Relaxed surfaces of Pt5InP (P4/mmm)

Miller indices refer to the conventional cell with roughly a = 4.0 Å, c = 7.0 Å. A slab's termination, or an adsorbate's site, needn't be the most stable one. Unless it was free, the lattice is the bulk crystal's, which may come from another functional.

A (112) slab (4 In, 4 P and 20 Pt atoms), relaxed in RPBE:
28
Lattice="5.6828 0 0 0 9.1142 0 0 0 21.4359" pbc="T T F"
In 2.841 5.554 7.135
Pt 1.398 3.047 7.274
Pt 4.285 3.047 7.274
P 2.841 1.01 7.431
Pt 0 5.54 7.42
Pt 1.445 8.069 7.654
Pt 4.238 8.069 7.654
Pt 1.417 1.216 9.385
Pt 4.266 1.216 9.385
In 0 3.809 9.625
Pt 2.841 3.791 9.646
P 0 8.322 9.582
Pt 1.439 6.321 9.843
Pt 4.244 6.321 9.843
Pt 1.402 8.62 11.593
Pt 4.28 8.62 11.593
Pt 0 2.036 11.79
In 2.841 2.017 11.81
P 2.841 6.619 11.854
Pt 1.424 4.611 12.051
Pt 4.259 4.611 12.051
Pt 1.397 6.872 13.782
Pt 4.286 6.872 13.782
Pt 2.841 0.287 14.016
P 0 4.817 14.004
Pt 1.444 2.78 14.162
Pt 4.239 2.78 14.162
In 0 0.272 14.301

A (112) slab with C added as an adsorbate (1 C, 4 In, 4 P and 20 Pt atoms), relaxed in RPBE with the first 14 atoms held:
29
Lattice="5.6828 0 0 0 9.1142 0 0 0 21.4359" pbc="T T F"
In 2.841 5.554 5.885
Pt 1.398 3.047 6.024
Pt 4.285 3.047 6.024
P 2.841 1.01 6.181
Pt 0 5.54 6.17
Pt 1.445 8.069 6.404
Pt 4.238 8.069 6.404
Pt 1.417 1.216 8.135
Pt 4.266 1.216 8.135
P 0 8.322 8.332
In 0 3.809 8.375
Pt 2.841 3.791 8.396
Pt 1.439 6.321 8.593
Pt 4.244 6.321 8.593
Pt 1.414 8.625 10.343
Pt 4.268 8.625 10.343
In 2.841 1.998 10.541
Pt 0 2.053 10.585
P 2.841 6.591 10.562
Pt 1.415 4.568 10.843
Pt 4.267 4.568 10.843
Pt 1.43 6.841 12.55
Pt 4.249 6.841 12.55
P 5.682 4.881 12.805
In 5.682 0.119 12.853
Pt 2.84 0.225 13.016
Pt 1.381 2.732 13.029
Pt 4.3 2.732 13.029
C 2.84 1.938 13.988

A (112) slab with C added as an adsorbate (1 C, 4 In, 4 P and 20 Pt atoms), relaxed in RPBE with the first 14 atoms held:
29
Lattice="5.6828 0 0 0 9.1142 0 0 0 21.4359" pbc="T T F"
In 2.841 5.554 5.885
Pt 1.398 3.047 6.024
Pt 4.285 3.047 6.024
P 2.841 1.01 6.181
Pt 0 5.54 6.17
Pt 1.445 8.069 6.404
Pt 4.238 8.069 6.404
Pt 1.417 1.216 8.135
Pt 4.266 1.216 8.135
P 0 8.322 8.332
In 0 3.809 8.375
Pt 2.841 3.791 8.396
Pt 1.439 6.321 8.593
Pt 4.244 6.321 8.593
Pt 1.412 8.617 10.361
Pt 4.297 8.608 10.374
P 2.834 6.635 10.537
Pt 0.023 2.042 10.593
In 2.854 2.001 10.555
Pt 1.447 4.611 10.817
Pt 4.307 4.584 10.779
Pt 4.218 6.758 12.545
Pt 1.393 6.942 12.594
Pt 2.897 0.234 12.787
C 4.731 4.759 12.839
Pt 1.469 2.593 13.018
Pt 4.193 2.78 12.958
In 5.652 0.215 13.088
P 0.806 4.785 13.149
